Relaxed structures from a DFT study of gaseous GeH(NH2)3; name: triaminogermane

They can include metastable forms and fragments. An ion may have rearranged or come apart. Learned potentials proposed many of the starting structures.

The neutral form of GeH(NH2)3 (1 Ge, 7 H and 3 N atoms, singlet), relaxed in ωB97X-D3(BJ):
11
pbc="F F F"
Ge 0.368 -0.127 -0.237
H 1.704 -0.51 -0.9
N 0.148 -1.288 1.166
H 0.952 -1.435 1.759
H -0.671 -1.129 1.736
N 0.447 1.684 0.05
H -0.343 2.081 0.539
H 1.306 2.039 0.445
N -1.189 -0.32 -1.171
H -1.439 -1.27 -1.406
H -1.284 0.275 -1.981

The cation of GeH(NH2)3 (1 Ge, 7 H and 3 N atoms, charge +1, doublet), relaxed in ωB97X-D3(BJ):
11
pbc="F F F"
Ge 0.54 -0.398 -0.14
H 1.706 -0.872 -0.975
N 0.201 -1.234 1.374
H 0.772 -2.002 1.686
H -0.523 -0.976 2.023
N 0.503 1.458 0.043
H -0.101 1.917 0.717
H 0.792 2.083 -0.701
N -1.004 -0.154 -1.169
H -1.914 -0.025 -0.74
H -0.973 0.204 -2.118
